Relaxed surfaces of CuZn2Ag3 (C2/m)

Miller indices refer to the conventional cell with roughly a = 8.6 Å, b = 3.9 Å, c = 5.6 Å, beta = 106.0°. A slab's termination, or an adsorbate's site, needn't be the most stable one. Unless it was free, the lattice is the bulk crystal's, which may come from another functional.

A (310) slab with H added as an adsorbate (Ag24Cu8HZn16), relaxed in r2SCAN with the first 24 atoms held:
49
Lattice="-4.0981 7.2572 0 -6.9918 -7.2572 0 0 0 21.3159" pbc="T T F"
Ag -8.41 -3.183 5.897
Ag -8.394 1.623 5.912
Ag -2.849 1.623 5.912
Ag -6.963 4.075 5.897
Zn -6.998 -5.653 6.011
Zn -9.743 -0.784 6.016
Ag -6.837 -0.82 6.034
Zn -4.198 -0.784 6.016
Ag -1.292 -0.82 6.034
Zn -5.551 1.604 6.011
Cu -5.724 -3.351 6.229
Cu -4.277 3.906 6.229
Ag -4.278 -2.362 8.241
Ag -2.831 4.895 8.241
Zn -5.615 -4.854 8.293
Ag -8.297 -4.826 8.256
Zn -6.966 -2.407 8.293
Ag -8.331 0.034 8.284
Ag -2.786 0.034 8.284
Ag -6.85 2.431 8.256
Zn -4.168 2.404 8.293
Zn -5.519 4.85 8.293
Cu -5.589 0.005 8.357
Cu -0.044 0.005 8.357
Cu -5.526 3.263 10.432
Cu -6.974 -3.979 10.478
Ag -4.244 -4.021 10.537
Zn -5.598 -1.589 10.464
Ag -9.817 0.836 10.536
Zn -6.958 0.843 10.539
Zn -1.418 0.858 10.51
Ag -2.796 3.22 10.503
Zn -4.156 5.667 10.505
Ag -8.273 -1.626 10.591
Ag -2.758 -1.635 10.576
Ag -4.273 0.814 10.569
Cu -6.803 -0.642 12.633
Cu -1.321 -0.648 12.586
Zn -7.024 -5.606 12.807
Zn -8.422 -3.256 12.753
Ag -5.755 -3.198 12.827
Zn -5.564 1.707 12.771
Zn -6.89 4.033 12.764
Ag -4.258 4.094 12.777
Ag -9.717 -0.798 12.898
Ag -8.271 1.64 12.898
Ag -2.735 1.626 12.899
Ag -4.109 -0.835 12.965
H -5.83 -1.443 13.714

A (310) slab with H added as an adsorbate (Ag24Cu8HZn16), relaxed in r2SCAN with the first 24 atoms held:
49
Lattice="-4.0981 7.2572 0 -6.9918 -7.2572 0 0 0 21.3159" pbc="T T F"
Ag -8.41 -3.183 5.897
Ag -8.394 1.623 5.912
Ag -2.849 1.623 5.912
Ag -6.963 4.075 5.897
Zn -6.998 -5.653 6.011
Zn -9.743 -0.784 6.016
Ag -6.837 -0.82 6.034
Zn -4.198 -0.784 6.016
Ag -1.292 -0.82 6.034
Zn -5.551 1.604 6.011
Cu -5.724 -3.351 6.229
Cu -4.277 3.906 6.229
Ag -4.278 -2.362 8.241
Ag -2.831 4.895 8.241
Zn -5.615 -4.854 8.293
Ag -8.297 -4.826 8.256
Zn -6.966 -2.407 8.293
Ag -8.331 0.034 8.284
Ag -2.786 0.034 8.284
Ag -6.85 2.431 8.256
Zn -4.168 2.404 8.293
Zn -5.519 4.85 8.293
Cu -5.589 0.005 8.357
Cu -0.044 0.005 8.357
Cu -6.975 -3.987 10.442
Cu -5.516 3.274 10.439
Ag -4.225 -4.051 10.543
Zn -5.623 -1.564 10.549
Zn -6.972 0.84 10.515
Ag -4.268 0.84 10.543
Zn -1.408 0.846 10.508
Ag -2.78 3.22 10.517
Zn -4.127 5.691 10.525
Ag -8.297 -1.637 10.568
Ag -2.742 -1.633 10.563
Ag -9.808 0.839 10.559
Cu -1.291 -0.654 12.581
Cu -6.896 -0.65 12.671
Zn -7.043 -5.602 12.806
Zn -8.386 -3.238 12.777
Ag -5.74 -3.19 12.777
Zn -5.545 1.703 12.763
Zn -6.922 4.048 12.765
Ag -4.267 4.104 12.768
Ag -4.183 -0.812 12.892
Ag -2.739 1.628 12.904
Ag -9.714 -0.799 12.984
Ag -8.26 1.685 12.982
H -8.051 -0.089 13.757

A (310) slab with H added as an adsorbate (Ag24Cu8HZn16), relaxed in r2SCAN with the first 24 atoms held:
49
Lattice="-4.0981 7.2572 0 -6.9918 -7.2572 0 0 0 21.3159" pbc="T T F"
Ag -8.41 -3.183 5.897
Ag -8.394 1.623 5.912
Ag -2.849 1.623 5.912
Ag -6.963 4.075 5.897
Zn -6.998 -5.653 6.011
Zn -9.743 -0.784 6.016
Ag -6.837 -0.82 6.034
Zn -4.198 -0.784 6.016
Ag -1.292 -0.82 6.034
Zn -5.551 1.604 6.011
Cu -5.724 -3.351 6.229
Cu -4.277 3.906 6.229
Ag -4.278 -2.362 8.241
Ag -2.831 4.895 8.241
Zn -5.615 -4.854 8.293
Ag -8.297 -4.826 8.256
Zn -6.966 -2.407 8.293
Ag -8.331 0.034 8.284
Ag -2.786 0.034 8.284
Ag -6.85 2.431 8.256
Zn -4.168 2.404 8.293
Zn -5.519 4.85 8.293
Cu -5.589 0.005 8.357
Cu -0.044 0.005 8.357
Cu -5.523 3.26 10.434
Cu -6.999 -4.034 10.493
Ag -4.229 -4.026 10.516
Ag -8.281 -1.643 10.539
Zn -5.593 -1.602 10.506
Zn -6.955 0.855 10.509
Zn -1.41 0.853 10.471
Ag -2.78 3.209 10.543
Zn -4.148 5.682 10.533
Ag -2.717 -1.623 10.594
Ag -9.818 0.825 10.577
Ag -4.256 0.828 10.559
Cu -6.858 -0.657 12.573
Cu -1.295 -0.624 12.627
Zn -6.981 -5.555 12.823
Zn -8.362 -3.205 12.774
Ag -5.727 -3.185 12.798
Zn -5.579 1.661 12.808
Zn -6.929 4.048 12.793
Ag -4.288 4.096 12.78
Ag -9.649 -0.838 12.909
Ag -4.198 -0.828 12.895
Ag -8.263 1.644 12.908
Ag -2.796 1.653 12.946
H -1.237 0.64 13.695

A (310) slab with CO added as an adsorbate (Ag24CCu8OZn16), relaxed in r2SCAN with the first 24 atoms held:
50
Lattice="-4.0981 7.2572 0 -6.9918 -7.2572 0 0 0 21.3159" pbc="T T F"
Ag -8.41 -3.183 5.897
Ag -8.394 1.623 5.912
Ag -2.849 1.623 5.912
Ag -6.963 4.075 5.897
Zn -6.998 -5.653 6.011
Zn -9.743 -0.784 6.016
Ag -6.837 -0.82 6.034
Zn -4.198 -0.784 6.016
Ag -1.292 -0.82 6.034
Zn -5.551 1.604 6.011
Cu -5.724 -3.351 6.229
Cu -4.277 3.906 6.229
Ag -4.278 -2.362 8.241
Ag -2.831 4.895 8.241
Zn -5.615 -4.854 8.293
Ag -8.297 -4.826 8.256
Zn -6.966 -2.407 8.293
Ag -8.331 0.034 8.284
Ag -2.786 0.034 8.284
Ag -6.85 2.431 8.256
Zn -4.168 2.404 8.293
Zn -5.519 4.85 8.293
Cu -5.589 0.005 8.357
Cu -0.044 0.005 8.357
Cu -6.988 -3.994 10.441
Cu -5.547 3.264 10.449
Ag -4.254 -4.03 10.508
Zn -5.609 -1.575 10.497
Ag -9.824 0.838 10.546
Zn -6.975 0.857 10.516
Ag -2.796 3.231 10.504
Zn -4.186 5.699 10.535
Ag -8.3 -1.636 10.555
Ag -2.745 -1.626 10.619
Ag -4.281 0.845 10.55
Zn -1.436 0.825 10.559
Cu -6.899 -0.642 12.585
Zn -7.044 -5.514 12.736
Cu -1.363 -0.603 12.729
Zn -8.399 -3.195 12.789
Ag -5.752 -3.152 12.765
Zn -5.619 1.657 12.824
Zn -6.992 3.988 12.752
Ag -4.319 4.076 12.753
Ag -9.71 -0.814 12.883
Ag -4.244 -0.781 12.904
Ag -8.322 1.638 12.915
Ag -2.793 1.698 12.902
C -1.498 -0.799 14.557
O -1.515 -0.861 15.697
